Relaxed crystal structures

Nb(S2)(P2S6) (Cmce), relaxed in r2SCAN+rVV10:
{"group": "Cmce", "cell": {"a": 20.205, "b": 11.621, "c": 9.575}, "sites": [["Nb", "8d", 0.0705, 0, 0], ["P", "16g", 0.1889, 0.1862, 0.0162], ["S", "8f", 0, 0.014, 0.7845], ["S", "8f", 0, 0.1429, 0.1252], ["S", "16g", 0.113, 0.1896, 0.8822], ["S", "16g", 0.1668, 0.0754, 0.1673], ["S", "16g", 0.2177, 0.1476, 0.5778]]}

Nb2SeS5 (P-1), relaxed in r2SCAN+rVV10:
{"group": "P-1", "cell": {"a": 5.09, "b": 6.818, "c": 9.259, "alpha": 89.62, "beta": 97.15, "gamma": 90}, "sites": [["Nb", "2i", 0.7136, 0.4066, 0.343], ["Nb", "2i", 0.7155, 0.8475, 0.347], ["S", "2i", 0.7641, 0.615, 0.5601], ["S", "2i", 0.4676, 0.6319, 0.1602], ["S", "2i", 0.8622, 0.6311, 0.1529], ["Se", "2i", 0.7608, 0.1328, 0.5481], ["S", "2i", 0.4804, 0.1259, 0.1875], ["S", "2i", 0.8758, 0.1269, 0.1862]]}

NaNbMo2S6 (P-3), relaxed in r2SCAN+rVV10:
{"group": "P-3", "cell": {"a": 5.633, "c": 13.381}, "sites": [["Na", "2d", "1/3", "2/3", 0.0016], ["Nb", "2d", "1/3", "2/3", 0.2701], ["Mo", "2d", "1/3", "2/3", 0.7311], ["Mo", "2c", 0, 0, 0.2689], ["S", "6g", 0.3316, 0.0059, 0.1534], ["S", "6g", 0.3336, 0.0067, 0.385]]}

NbMoTcS6 (P63/m), relaxed in r2SCAN+rVV10:
{"group": "P6_3/m", "cell": {"a": 5.544, "c": 12.461}, "sites": [["Nb", "2c", "1/3", "2/3", 0.25], ["Mo", "2d", "2/3", "1/3", 0.25], ["Tc", "2a", 0, 0, 0.25], ["S", "12i", 0.0072, 0.3311, 0.6255]]}

CuNbMo2S6 (Pnma), relaxed in r2SCAN+rVV10:
{"group": "Pnma", "cell": {"a": 12.869, "b": 9.736, "c": 5.61}, "sites": [["Cu", "4c", 0.0348, 0.25, 0.079], ["Nb", "4c", 0.2481, 0.25, 0.0744], ["Mo", "8d", 0.2509, 0.5811, 0.0819], ["S", "4c", 0.1274, 0.25, 0.4285], ["S", "8d", 0.1297, 0.5824, 0.4096], ["S", "4c", 0.3663, 0.25, 0.4175], ["S", "8d", 0.3737, 0.5741, 0.4064]]}

PbNb2Mo4S12 (Pnnm), relaxed in r2SCAN+rVV10:
{"group": "Pnnm", "cell": {"a": 5.612, "b": 14.765, "c": 9.712}, "sites": [["Pb", "2a", 0, 0, 0], ["Nb", "4g", 0.0007, 0.2513, 0], ["Mo", "8h", 0.0008, 0.2497, 0.3334], ["S", "4g", 0.3445, 0.1454, 0], ["S", "4g", 0.3409, 0.3558, 0], ["S", "8h", 0.3308, 0.1441, 0.3304], ["S", "8h", 0.3285, 0.3545, 0.3276]]}

GeNb2Mo4S12 (Pnnm), relaxed in r2SCAN:
{"group": "Pnnm", "cell": {"a": 5.624, "b": 13.6, "c": 9.734}, "sites": [["Ge", "2a", 0, 0, 0], ["Nb", "4g", 0.0011, 0.2519, 0], ["Mo", "8h", 0.0012, 0.25, 0.3334], ["S", "4g", 0.3413, 0.1357, 0], ["S", "4g", 0.342, 0.3643, 0], ["S", "8h", 0.3311, 0.1354, 0.3307], ["S", "8h", 0.3305, 0.3641, 0.3288]]}

GeNb2Mo2S8 (Cmce), relaxed in r2SCAN:
{"group": "Cmce", "cell": {"a": 6.548, "b": 11.341, "c": 13.646}, "sites": [["Ge", "4a", 0, 0, 0], ["Nb", "8f", 0, 0.0053, 0.2512], ["Mo", "8e", 0.25, 0.251, 0.25], ["S", "8f", 0, 0.1727, 0.1359], ["S", "8f", 0, 0.1721, 0.3638], ["S", "16g", 0.2494, 0.4166, 0.1353]]}

GeNb2MoS6 (P6322), relaxed in r2SCAN:
{"group": "P6_322", "cell": {"a": 5.72, "c": 13.635}, "sites": [["Ge", "2c", "1/3", "2/3", 0.25], ["Nb", "4f", "1/3", "2/3", 0.9991], ["Mo", "2a", 0, 0, 0], ["S", "12i", 0.3274, -0.0002, 0.1145]]}

GeNb2Mo2S8 (Cmce), relaxed in r2SCAN+rVV10:
{"group": "Cmce", "cell": {"a": 6.522, "b": 11.301, "c": 13.486}, "sites": [["Ge", "4a", 0, 0, 0], ["Nb", "8f", 0, 0.0045, 0.2513], ["Mo", "8e", 0.25, 0.2502, 0.25], ["S", "8f", 0, 0.1724, 0.1345], ["S", "8f", 0, 0.1713, 0.3659], ["S", "16g", 0.2487, 0.4155, 0.1338]]}

GeNb2Mo2S8 (Imm2), relaxed in r2SCAN+rVV10:
{"group": "Imm2", "cell": {"a": 7.08, "b": 6.885, "c": 9.888}, "sites": [["Ge", "2a", 0, 0, 0], ["Nb", "4c", 0.2171, 0, 0.6059], ["Mo", "4d", 0, 0.1965, 0.4044], ["S", "4c", 0.2696, 0, 0.369], ["S", "4d", 0, 0.2613, 0.6402], ["S", "4c", 0.2733, 0, 0.8749], ["S", "4d", 0, 0.2582, 0.1418]]}

GeNb2Mo2S8 (P21/c), relaxed in r2SCAN+rVV10:
{"group": "P2_1/c", "cell": {"a": 6.53, "b": 5.645, "c": 13.873, "beta": 103.85}, "sites": [["Ge", "2a", 0, 0, 0], ["Nb", "4e", 0.1301, -0.0028, 0.2513], ["Mo", "4e", 0.6227, 0.0029, 0.2502], ["S", "4e", 0.0703, 0.3384, 0.1336], ["S", "4e", 0.1893, 0.3369, 0.3661], ["S", "4e", 0.5602, 0.3303, 0.134], ["S", "4e", 0.6759, 0.3288, 0.3654]]}
